Relaxed structures from a DFT study of BCl3 adsorbed on hydroxylated monoclinic HfO2(001), with 7.6 bridging OH per nm²

They can include metastable forms and reference structures, such as a clean host or a free molecule. Learned potentials proposed many of the starting structures, and made any amorphous part.

A slab (BCl3H16Hf32O72), relaxed in r2SCAN+rVV10 with the first 36 atoms held:
124
Lattice="10.179 0 0 0 10.3684 0 0 0 32" pbc="T T F"
H 3.292 1.962 5
H 8.381 1.962 5.001
H 3.289 7.146 5
H 8.379 7.145 5
O 3.831 1.323 5.473
O 8.92 1.323 5.473
O 3.829 6.508 5.472
O 8.919 6.507 5.472
H 0.565 0.193 5.641
H 5.654 0.192 5.641
H 0.564 5.377 5.64
H 5.653 5.374 5.643
O 4.339 3.885 5.775
O 9.429 3.885 5.775
O 4.34 9.069 5.774
O 9.429 9.069 5.774
O 1.188 0.791 6.1
O 6.277 0.791 6.099
O 1.187 5.975 6.099
O 6.276 5.973 6.1
Hf 2.993 4.966 6.691
Hf 8.083 4.966 6.691
Hf 2.994 10.15 6.691
Hf 8.083 10.15 6.691
Hf 5.069 2.405 6.925
Hf 10.159 2.406 6.925
Hf 5.069 7.59 6.924
Hf 10.158 7.59 6.924
O 1.733 3.438 7.218
O 6.823 3.437 7.218
O 1.733 8.621 7.218
O 6.823 8.621 7.218
O 3.591 1.225 8.029
O 8.681 1.225 8.029
O 3.591 6.409 8.028
O 8.681 6.409 8.028
O 4.035 3.885 8.308
O 9.123 3.885 8.305
O 4.039 9.073 8.31
O 9.121 9.074 8.315
O 5.909 1.638 8.835
O 0.806 1.653 8.845
O 0.812 6.836 8.838
O 5.905 6.827 8.827
Hf 2.464 2.77 9.198
Hf 7.557 2.768 9.203
Hf 2.464 7.96 9.201
Hf 7.547 7.961 9.202
Hf 4.694 5.403 9.646
Hf 9.791 5.397 9.645
Hf 4.707 0.214 9.66
Hf 9.787 0.218 9.665
O 6.381 4.249 9.938
O 1.306 4.266 9.931
O 1.306 9.464 9.924
O 6.39 9.445 9.965
O 3.134 1.328 10.6
O 8.204 1.327 10.639
O 3.127 6.51 10.594
O 8.22 6.51 10.582
O 3.621 3.838 10.872
O 8.713 3.827 10.856
O 3.628 9.023 10.868
O 8.708 9.029 10.88
O 5.456 0.909 11.546
O 0.345 6.062 11.532
O 5.463 6.097 11.501
O 0.347 0.882 11.551
Hf 2.046 4.939 11.814
Hf 7.155 4.962 11.783
Hf 2.06 10.129 11.814
Hf 7.152 10.141 11.851
Hf 4.261 2.391 12.268
Hf 9.367 2.389 12.297
Hf 4.289 7.571 12.262
Hf 9.395 7.596 12.256
O 0.852 3.482 12.601
O 5.924 3.535 12.634
O 0.91 8.639 12.555
O 5.971 8.681 12.619
O 7.813 6.48 13.139
O 2.699 1.27 13.17
O 2.711 6.453 13.156
O 7.756 1.289 13.299
O 3.152 3.934 13.432
O 8.251 3.967 13.38
O 3.191 9.124 13.429
O 8.312 9.17 13.457
O 5.018 6.88 14.205
O 10.089 6.964 14.24
O 4.982 1.757 14.26
O 10.052 1.777 14.275
Hf 6.705 2.827 14.486
Hf 1.692 7.931 14.51
Hf 6.781 7.902 14.5
Hf 1.662 2.76 14.557
Hf 8.855 5.402 14.739
Hf 3.731 0.207 14.793
Hf 3.741 5.384 14.783
Hf 8.853 0.219 14.883
O 0.522 9.621 15.144
O 5.57 4.419 15.345
O 0.527 4.453 15.27
O 5.498 9.448 15.288
O 2.385 1.292 15.71
H 1.136 5.065 15.734
H 6.22 5.103 15.654
O 7.429 6.379 15.674
O 2.415 6.484 15.707
H 1.094 10.198 15.692
O 8.104 3.751 15.792
O 7.253 1.275 15.904
O 8.045 8.931 15.89
O 2.928 3.834 15.982
O 2.854 9.041 15.995
H 5.908 9.769 16.113
H 3.41 3.226 16.546
H 3.364 8.402 16.499
H 7.939 3.702 16.748
H 8.001 8.769 16.837
B 7.429 1.227 17.3
Cl 9.355 0.881 17.483
Cl 6.489 10.192 18.144
Cl 6.98 2.737 18.284

A slab (BCl3H16Hf32O72), relaxed in r2SCAN+rVV10 with the first 36 atoms held:
124
Lattice="10.179 0 0 0 10.3684 0 0 0 32" pbc="T T F"
H 3.292 1.962 5
H 8.381 1.962 5.001
H 3.289 7.146 5
H 8.379 7.145 5
O 3.831 1.323 5.473
O 8.92 1.323 5.473
O 3.829 6.508 5.472
O 8.919 6.507 5.472
H 0.565 0.193 5.641
H 5.654 0.192 5.641
H 0.564 5.377 5.64
H 5.653 5.374 5.643
O 4.339 3.885 5.775
O 9.429 3.885 5.775
O 4.34 9.069 5.774
O 9.429 9.069 5.774
O 1.188 0.791 6.1
O 6.277 0.791 6.099
O 1.187 5.975 6.099
O 6.276 5.973 6.1
Hf 2.993 4.966 6.691
Hf 8.083 4.966 6.691
Hf 2.994 10.15 6.691
Hf 8.083 10.15 6.691
Hf 5.069 2.405 6.925
Hf 10.159 2.406 6.925
Hf 5.069 7.59 6.924
Hf 10.158 7.59 6.924
O 1.733 3.438 7.218
O 6.823 3.437 7.218
O 1.733 8.621 7.218
O 6.823 8.621 7.218
O 3.591 1.225 8.029
O 8.681 1.225 8.029
O 3.591 6.409 8.028
O 8.681 6.409 8.028
O 4.032 3.89 8.316
O 9.129 3.888 8.31
O 4.034 9.069 8.305
O 9.124 9.069 8.307
O 0.816 1.641 8.827
O 5.902 1.651 8.838
O 0.82 6.821 8.835
O 5.896 6.837 8.845
Hf 2.459 2.776 9.203
Hf 7.554 2.776 9.201
Hf 2.468 7.951 9.203
Hf 7.554 7.953 9.198
Hf 4.703 0.212 9.646
Hf 9.785 0.218 9.647
Hf 4.698 5.401 9.665
Hf 9.798 5.398 9.66
O 6.396 4.279 9.925
O 1.292 9.432 9.939
O 6.396 9.45 9.931
O 1.301 4.259 9.966
O 3.131 1.326 10.583
O 8.218 1.325 10.594
O 3.116 6.511 10.639
O 8.224 6.512 10.6
O 3.619 3.845 10.88
O 8.718 3.838 10.869
O 3.624 9.011 10.857
O 8.711 9.021 10.873
O 0.375 0.913 11.501
O 5.436 0.877 11.532
O 0.368 6.094 11.546
O 5.438 6.066 11.551
Hf 7.151 4.943 11.814
Hf 2.067 10.145 11.784
Hf 7.136 10.123 11.815
Hf 2.064 4.956 11.852
Hf 4.306 2.41 12.257
Hf 9.38 2.386 12.263
Hf 4.279 7.572 12.298
Hf 9.351 7.574 12.268
O 0.882 3.498 12.622
O 6.001 3.454 12.555
O 0.835 8.72 12.636
O 5.944 8.665 12.602
O 2.725 1.295 13.139
O 7.801 1.268 13.157
O 7.79 6.453 13.17
O 2.668 6.472 13.301
O 8.282 3.939 13.43
O 3.163 9.15 13.381
O 8.244 9.117 13.433
O 3.224 3.985 13.458
O 10.11 1.694 14.205
O 5.001 1.778 14.24
O 10.074 6.939 14.261
O 4.965 6.96 14.275
Hf 1.694 2.717 14.501
Hf 6.782 2.745 14.51
Hf 1.616 8.01 14.487
Hf 6.753 7.943 14.558
Hf 3.767 0.216 14.74
Hf 8.832 0.198 14.784
Hf 8.822 5.39 14.795
Hf 3.766 5.402 14.884
O 5.614 4.434 15.144
O 0.41 4.261 15.293
O 0.481 9.601 15.348
O 5.618 9.636 15.271
O 2.341 1.193 15.675
O 7.505 1.298 15.708
H 6.184 5.007 15.698
O 7.479 6.476 15.711
H 6.227 10.249 15.733
H 1.132 10.286 15.657
O 3.017 8.934 15.793
O 2.959 3.744 15.891
O 2.166 6.457 15.906
O 7.944 3.856 15.996
O 8.018 9.018 15.985
H 0.819 4.581 16.118
H 8.454 3.217 16.501
H 8.508 8.406 16.539
H 2.852 8.886 16.75
H 2.913 3.584 16.838
B 2.344 6.41 17.302
Cl 4.273 6.067 17.48
Cl 1.411 5.004 18.15
Cl 1.896 7.918 18.288
